Relaxed structures from a DFT study of amorphous W65O35; melt-quenched

They can include metastable forms, forms that only their symmetry keeps from distorting, and reference structures, such as a clean host or a free molecule. Many lattices were held, and may come from another functional. Learned potentials proposed many of the starting structures, and made any amorphous part.

A cell of the glass (49 O and 91 W atoms), relaxed in PBEsol with its volume free:
140
Lattice="12.4182 0 0 0 12.4182 0 0 0 12.4182" pbc="T T T"
W 11.462 3.129 0.033
W 10.429 6.319 0.139
W 2.428 2.444 0.25
W 6.351 8.456 0.28
W 2.209 12.139 0.27
W 4.908 3.088 0.498
W 9.261 1.729 0.586
O 11.364 1.206 0.699
W 8.993 8.564 0.734
W 1.969 9.458 0.889
O 10.357 11.269 0.913
W 7.272 3.556 1.022
W 7.941 6.103 0.969
O 12.384 9.908 0.987
W 3.05 5.226 1.086
W 12.244 11.901 1.274
W 6.696 0.546 1.48
O 11.686 7.077 1.506
W 4.516 10.656 1.712
O 0.26 3.012 1.79
W 1.326 7.049 1.843
W 9.85 4.248 1.867
W 4.416 7.678 1.855
W 7.183 10.268 1.969
W 4.049 0.768 2.292
W 9.29 11.956 2.449
W 5.484 5.242 2.521
W 11.088 1.866 2.686
W 1.413 1.643 2.889
W 3.44 3.299 2.92
O 11.295 5.095 2.9
W 10.128 6.823 2.885
W 12.24 9.457 2.924
W 1.852 11.491 2.869
W 8.485 2.144 3.047
W 7.351 7.737 2.989
W 5.956 2.6 3.161
W 0.768 4.471 3.285
W 2.816 8.968 3.358
O 10.476 10.436 3.352
W 7.934 4.843 3.592
W 2.949 5.869 3.886
O 11.531 7.846 3.987
O 9.062 8.151 4.073
W 11.712 12.096 4.052
W 6.673 12.211 4.177
W 5.775 9.569 4.296
W 8.62 10.158 4.301
W 3.893 11.343 4.344
O 9.464 5.744 4.53
W 0.95 7.389 4.478
W 5.246 7.057 4.645
W 4.976 4.372 5.042
W 9.734 1.21 5.118
W 4.422 1.496 5.138
W 12.15 2.407 5.099
W 1.236 10.315 5.202
W 2.461 3.176 5.365
O 10.138 11.617 5.397
W 7.185 2.447 5.472
W 1.607 0.471 5.552
O 7.833 4.306 5.596
O 10.295 3.096 5.726
W 7.796 7.805 5.718
O 7.783 0.589 5.787
W 0.677 5.043 5.792
O 5.166 12.124 5.788
W 3.269 8.505 5.877
O 8.854 9.448 6.248
O 11.941 9.637 6.153
W 9.591 4.922 6.43
O 6.303 6.704 6.393
O 11.318 5.478 6.513
W 2.936 5.854 6.5
W 7.224 10.53 6.541
O 8.839 6.596 6.833
W 11.554 11.452 6.942
W 5.648 8.531 7.043
W 3.826 10.962 6.982
O 10.649 0.802 7.184
O 4.766 1.627 7.158
O 0.03 3.338 7.225
W 1.007 8.973 7.34
O 6.77 2.628 7.484
W 4.781 3.607 7.528
O 2.436 7.59 7.663
W 0.127 1.442 7.795
W 2.909 1.462 7.825
O 11.898 7.756 7.833
O 6.726 12.119 7.856
O 9.108 4.04 7.981
W 1.569 11.412 8.048
W 1.708 3.723 8.251
O 3.393 4.918 8.272
O 10.787 10.274 8.442
O 4.708 7.406 8.541
O 7.928 10.283 8.646
O 5.856 4.878 8.693
W 3.374 9.07 8.767
W 5.881 1.321 8.897
W 5.754 10.663 8.96
W 8.128 2.718 9.094
O 7.293 7.677 9.34
W 11.374 8.403 9.444
W 7.976 12.211 9.474
W 11.845 11.503 9.607
O 11.699 1.108 9.658
O 0.979 4.645 9.736
W 3.648 11.989 9.713
O 9.589 8.074 9.751
W 4.52 5.792 9.877
W 1.347 1.092 10.193
W 5.561 8.207 10.214
W 3.991 2.466 10.294
O 2.708 6.332 10.314
O 12.149 7.055 10.407
W 7.966 9.308 10.377
W 1.548 10.345 10.437
O 9.826 11.97 10.37
W 9.84 1.59 10.486
W 6.28 3.898 10.533
O 10.723 3.337 10.597
O 9.84 5.679 10.731
O 11.957 9.745 10.691
W 8.19 6.702 10.881
W 1.074 5.857 11.283
W 8.909 4.031 11.394
W 7.05 1.498 11.485
W 3.962 10.055 11.494
O 0.455 12.028 11.481
O 0.71 2.356 11.56
W 6.303 11.036 11.63
O 9.426 9.775 11.652
W 3.313 7.544 11.852
W 4.531 0.545 12.031
O 2.098 4.344 12.042
O 12.012 5.011 12.176
W 8.746 11.644 12.158
W 5.496 5.854 12.303
O 1.239 7.722 12.268

A cell of the glass (49 O and 91 W atoms), relaxed in PBEsol with its volume free:
140
Lattice="12.2836 0 0 0 12.2836 0 0 0 12.2836" pbc="T T T"
W 4.991 8.718 0.19
O 5.1 10.767 0.203
O 2.258 10.944 0.211
W 9.886 10.44 0.348
W 5.335 0.568 0.368
W 11.528 3.648 0.44
O 0.293 5.368 0.369
W 2.484 0.807 0.473
W 4.19 3.333 0.517
O 10.747 6.982 0.532
W 3.541 6.218 0.784
W 7.617 8.762 0.942
W 7.067 2.921 1.049
O 11.205 1.977 1.116
O 0.544 8.791 1.077
W 7.859 11.94 1.171
O 2.516 2.605 1.301
W 1.037 6.846 1.439
O 11.692 11.291 1.399
O 8.68 3.965 1.462
W 7.955 5.814 1.7
O 3.865 0.437 1.792
W 10.325 0.446 1.935
O 8.439 1.525 1.881
O 1.26 0.831 2.024
W 9.886 7.899 2.085
O 6.137 11.969 2.141
O 11.093 4.326 2.172
O 2.212 5.234 2.169
W 5.636 7.237 2.408
W 5.433 4.457 2.537
W 3.267 8.64 2.46
W 11.654 9.575 2.617
W 5.154 1.706 2.767
W 8.899 10.332 3.032
O 0.677 3.07 3.147
O 11.896 6.353 3.137
O 1.426 9.839 3.098
W 5.94 9.93 3.093
O 3.966 10.322 3.113
W 0.744 11.73 3.053
W 2.706 3.365 3.256
W 9.505 3.85 3.282
O 1.823 7.496 3.252
W 3.31 6.069 3.667
W 7.798 7.94 3.822
W 8.837 1.226 3.898
O 6.77 1.434 3.914
W 11.454 2.047 4.088
O 4.625 0.382 4.204
W 12.17 4.546 4.172
W 10.028 6.26 4.232
O 7.349 10.932 4.209
W 7.407 5.335 4.271
W 10.836 11.577 4.348
O 2.285 1.692 4.391
O 2.018 11.589 4.651
W 0.392 7.189 4.832
W 7.086 2.948 5.045
W 10.438 8.802 4.986
W 4.102 11.136 4.983
O 3.569 7.525 5.104
W 4.81 4.34 5.16
W 0.829 9.892 5.18
W 5.42 6.896 5.293
W 0.692 0.619 5.521
O 8.451 0.463 5.773
W 9.611 3.658 5.817
W 2.104 4.81 5.773
W 6.166 9.372 5.762
W 3.025 2.531 5.921
W 8.453 10.628 5.925
O 2.764 9.775 6.041
O 5.047 2.516 6.165
W 8.236 7.212 6.333
W 12.181 3.17 6.43
W 10.248 0.992 6.497
O 1.603 7.008 6.554
O 4.013 12.264 6.647
W 10.628 6.164 6.739
W 11.273 10.769 6.792
O 7.891 3.161 6.873
W 6.941 4.983 7.039
W 3.37 8.05 7.156
W 5.738 11.526 7.238
O 1.665 0.172 7.327
W 0.106 8.219 7.293
O 0.954 4.621 7.453
O 10.731 4.249 7.561
W 4.211 5.386 7.629
W 9.872 8.721 7.744
O 7.711 11.44 7.69
W 1.744 10.364 7.809
O 6.296 1.204 7.935
W 5.857 7.457 7.891
W 4.934 2.855 8.276
W 7.452 9.47 8.3
W 12.249 0.292 8.363
W 2.379 3.404 8.412
O 0.388 2.493 8.503
W 1.77 6.16 8.537
W 3.275 0.076 8.557
W 10.57 2.472 8.597
W 7.495 2.561 8.894
W 4.75 9.795 8.941
W 9.392 11.37 8.864
W 8.464 6.722 8.967
O 9 1.073 9.287
O 9.12 3.518 9.412
W 11.649 9.959 9.392
W 6.213 5.231 9.492
W 11.397 7.054 9.556
W 5.775 0.379 9.737
W 1.778 8.602 9.713
O 0.264 5.446 9.799
O 11.329 1.27 9.955
W 4.043 7.177 10.12
O 9.864 5.855 10.193
W 1.077 1.742 10.324
W 3.735 4.61 10.342
W 3.622 1.715 10.479
W 6.637 7.966 10.497
W 9.106 9.23 10.465
W 1.286 11.388 10.617
W 6.042 2.958 10.959
W 3.783 11.019 10.96
W 7.935 0.896 11.06
W 8.342 4.641 11.058
W 1.453 6.317 11.222
W 6.827 10.716 11.235
O 11.823 10.448 11.387
O 0.487 3.157 11.475
O 10.083 3.774 11.702
W 11.679 8.429 11.682
W 9.028 6.977 11.792
O 0.701 0.577 11.886
O 2.672 4.653 12.029
W 6.021 5.763 12.149
O 9.557 0.164 12.248
W 2.352 8.863 12.272
